Relaxed surfaces of OsZr2Pd2Cd2 (I4/mmm)

Miller indices refer to the conventional cell with roughly a = 3.3 Å, c = 23.6 Å. A slab's termination, or an adsorbate's site, needn't be the most stable one. Unless it was free, the lattice is the bulk crystal's, which may come from another functional.

A (001) slab with CO added as an adsorbate (CCd8OOs4Pd8Zr8), relaxed in r2SCAN with the first 16 atoms held:
30
Lattice="6.5998 0 0 0 6.5998 0 0 0 24.7464" pbc="T T F"
Cd 0 0 6.263
Cd 3.3 0 6.263
Cd 0 3.3 6.263
Cd 3.3 3.3 6.263
Pd 1.65 1.65 7.849
Pd 4.95 1.65 7.849
Pd 1.65 4.95 7.849
Pd 4.95 4.95 7.849
Zr 0 0 9.502
Zr 3.3 0 9.502
Zr 0 3.3 9.502
Zr 3.3 3.3 9.502
Os 1.65 1.65 11.123
Os 4.95 1.65 11.123
Os 1.65 4.95 11.123
Os 4.95 4.95 11.123
Zr 0 0 12.74
Zr 3.3 0 12.736
Zr 3.3 3.3 12.74
Zr 0 3.3 12.773
Pd 1.635 1.665 14.399
Pd 4.965 1.665 14.399
Pd 1.635 4.935 14.399
Pd 4.965 4.935 14.399
Cd 0 0 15.988
Cd 3.3 0 15.983
Cd 0 3.3 16.017
Cd 3.3 3.3 15.989
C 0 3.306 18.382
O 0 3.313 19.515

A (001) slab with CO added as an adsorbate (CCd8OOs4Pd8Zr8), relaxed in r2SCAN with the first 16 atoms held:
30
Lattice="6.5998 0 0 0 6.5998 0 0 0 24.7464" pbc="T T F"
Cd 0 0 6.263
Cd 3.3 0 6.263
Cd 0 3.3 6.263
Cd 3.3 3.3 6.263
Pd 1.65 1.65 7.849
Pd 4.95 1.65 7.849
Pd 1.65 4.95 7.849
Pd 4.95 4.95 7.849
Zr 0 0 9.502
Zr 3.3 0 9.502
Zr 0 3.3 9.502
Zr 3.3 3.3 9.502
Os 1.65 1.65 11.123
Os 4.95 1.65 11.123
Os 1.65 4.95 11.123
Os 4.95 4.95 11.123
Zr 3.308 3.3 12.742
Zr 6.591 3.3 12.742
Zr 3.309 0 12.762
Zr 6.591 0 12.762
Pd 1.65 1.617 14.354
Pd 4.95 1.666 14.435
Pd 4.95 4.936 14.435
Pd 1.65 4.985 14.354
Cd 3.332 0.001 16.046
Cd 6.567 0.001 16.046
Cd 0.04 3.302 15.986
Cd 3.26 3.302 15.986
C 1.65 0.01 18.044
O 1.65 0.018 19.187
